Relaxed surfaces of AlRe2 (I4/mmm)

Miller indices refer to the conventional cell with roughly a = 3.0 Å, c = 9.6 Å. A slab's termination, or an adsorbate's site, needn't be the most stable one. Unless it was free, the lattice is the bulk crystal's, which may come from another functional.

A (001) slab (3 Al and 6 Re atoms), relaxed in r2SCAN with the first 3 atoms held:
9
Lattice="2.9841 0 0 0 2.9841 0 0 0 27.2477" pbc="T T F"
Al 1.492 1.492 12.042
Re 0 0 13.661
Re 1.492 1.492 15.206
Al 0 0 7.382
Re 1.492 1.492 8.83
Re 0 0 10.426
Al 0 0 16.794
Re 1.492 1.492 18.5
Re 0 0 19.905

A (001) slab (6 Al and 12 Re atoms), relaxed in r2SCAN:
18
Lattice="2.9841 0 0 0 5.9683 0 0 0 28.8667" pbc="T T F"
Al 0 5.967 7.395
Re 1.492 1.518 8.923
Re 1.492 4.451 8.924
Re 0 0.001 10.379
Re 0 2.984 10.417
Al 1.492 1.495 12.049
Al 1.492 4.473 12.046
Re 0 5.964 13.649
Re 0 2.988 13.668
Re 1.492 1.488 15.199
Re 1.492 4.48 15.217
Al 0 0.003 16.821
Al 0 2.981 16.817
Re 1.492 1.492 18.45
Re 1.492 4.476 18.488
Re 0 0.025 19.943
Re 0 2.959 19.944
Al 1.492 4.477 21.471

A (110) slab (7 Al and 14 Re atoms), relaxed in r2SCAN:
21
Lattice="4.2202 0 0 -2.1101 4.7822 0 0 0 27.1807" pbc="T T F"
Al 0 0 7.086
Re 2.11 1.717 7.329
Re 0 3.066 7.329
Al 2.11 0 9.355
Re 0 1.601 9.39
Re 2.11 3.181 9.39
Al 0 0 11.516
Re 2.11 1.612 11.468
Re 0 3.17 11.468
Al 2.11 0 13.59
Re 0 1.622 13.59
Re 2.11 3.161 13.59
Al 0 0 15.665
Re 2.11 1.612 15.712
Re 0 3.17 15.712
Al 2.11 0 17.825
Re 0 1.601 17.791
Re 2.11 3.181 17.791
Re 2.11 1.717 19.852
Re 0 3.066 19.852
Al 0 0 20.094

A (103) slab (7 Al and 14 Re atoms), relaxed in r2SCAN:
21
Lattice="2.9841 0 0 -1.4921 6.5503 0 0 0 27.626" pbc="T T F"
Al 1.492 4.46 7.165
Re 1.492 0.16 7.316
Re 0 2.221 7.339
Re 0 0.244 9.395
Al 1.492 2.482 9.461
Re 0 4.675 9.498
Al 1.492 0.433 11.628
Re 1.492 4.784 11.628
Re 0 2.634 11.651
Re 0 0.598 13.824
Re 1.492 2.739 13.802
Al 0 4.944 13.813
Re 1.492 0.702 15.975
Al 0 2.904 15.998
Re 1.492 5.104 15.998
Re 0 5.212 18.128
Al 0 0.855 18.165
Re 1.492 3.093 18.231
Re 1.492 1.115 20.287
Re 0 3.177 20.31
Al 1.492 5.427 20.461

A (105) slab (20 Al and 40 Re atoms), relaxed in r2SCAN:
60
Lattice="2.9841 0 0 0 17.7231 0 0 0 30.6243" pbc="T T F"
Al 0 0.116 7.346
Re 1.492 2.164 7.835
Re 0 10.965 7.864
Re 0 4.129 8.391
Re 1.492 12.909 8.354
Al 1.492 6.329 8.77
Al 0 15.108 8.758
Re 1.492 17.291 9.431
Re 0 8.469 9.461
Re 0 1.685 9.884
Re 1.492 10.521 9.867
Al 1.492 3.834 10.512
Al 0 12.704 10.505
Re 1.492 14.839 11.025
Re 0 5.961 11.062
Re 1.492 8.04 11.513
Re 0 16.927 11.532
Al 1.492 1.33 12.087
Al 0 10.196 12.089
Re 0 3.455 12.659
Re 1.492 12.329 12.66
Re 0 14.418 13.132
Re 1.492 5.545 13.163
Al 0 7.675 13.697
Al 1.492 16.543 13.696
Re 0 0.95 14.261
Re 1.492 9.807 14.256
Re 1.492 3.032 14.765
Re 0 11.889 14.759
Al 0 5.158 15.325
Al 1.492 14.027 15.299
Re 1.492 7.296 15.865
Re 0 16.153 15.859
Re 1.492 0.512 16.364
Re 0 9.378 16.368
Al 0 2.641 16.928
Al 1.492 11.51 16.927
Re 1.492 4.767 17.493
Re 0 13.639 17.461
Re 0 6.856 17.964
Re 1.492 15.729 17.965
Al 0 0.132 18.538
Al 1.492 8.989 18.536
Re 1.492 2.258 19.092
Re 0 11.145 19.111
Re 0 4.345 19.599
Re 1.492 13.224 19.562
Al 1.492 6.48 20.119
Al 0 15.351 20.113
Re 1.492 17.5 20.74
Re 0 8.664 20.758
Re 0 1.894 21.194
Re 1.492 10.715 21.164
Al 1.492 4.076 21.866
Al 0 12.856 21.854
Re 1.492 15.055 22.233
Re 0 6.276 22.271
Re 1.492 8.219 22.76
Re 0 17.021 22.789
Al 1.492 1.345 23.279

A (107) slab (10 Al and 20 Re atoms), relaxed in r2SCAN:
30
Lattice="2.9841 0 0 -1.4921 11.4873 0 0 0 26.4838" pbc="T T F"
Re 0 2.633 7.302
Al 0 9.471 7.76
Re 1.492 4.486 8.067
Re 1.492 11.445 8.516
Al 0 6.607 8.775
Re 1.492 1.917 9.23
Re 1.492 8.67 9.748
Al 0 3.991 10.167
Re 0 10.699 10.503
Re 1.492 6.024 10.993
Al 0 1.267 11.374
Re 0 8.014 11.779
Re 1.492 3.305 12.232
Al 1.492 10.045 12.612
Re 0 5.299 13.019
Re 1.492 0.585 13.464
Al 1.492 7.327 13.872
Re 0 2.58 14.252
Re 0 9.358 14.705
Al 1.492 4.618 15.11
Re 1.492 11.348 15.491
Re 0 6.673 15.981
Al 1.492 1.893 16.317
Re 1.492 8.702 16.736
Re 0 3.967 17.254
Al 0 10.765 17.708
Re 1.492 5.927 17.968
Re 0 1.399 18.417
Al 0 7.901 18.723
Re 1.492 3.252 19.181
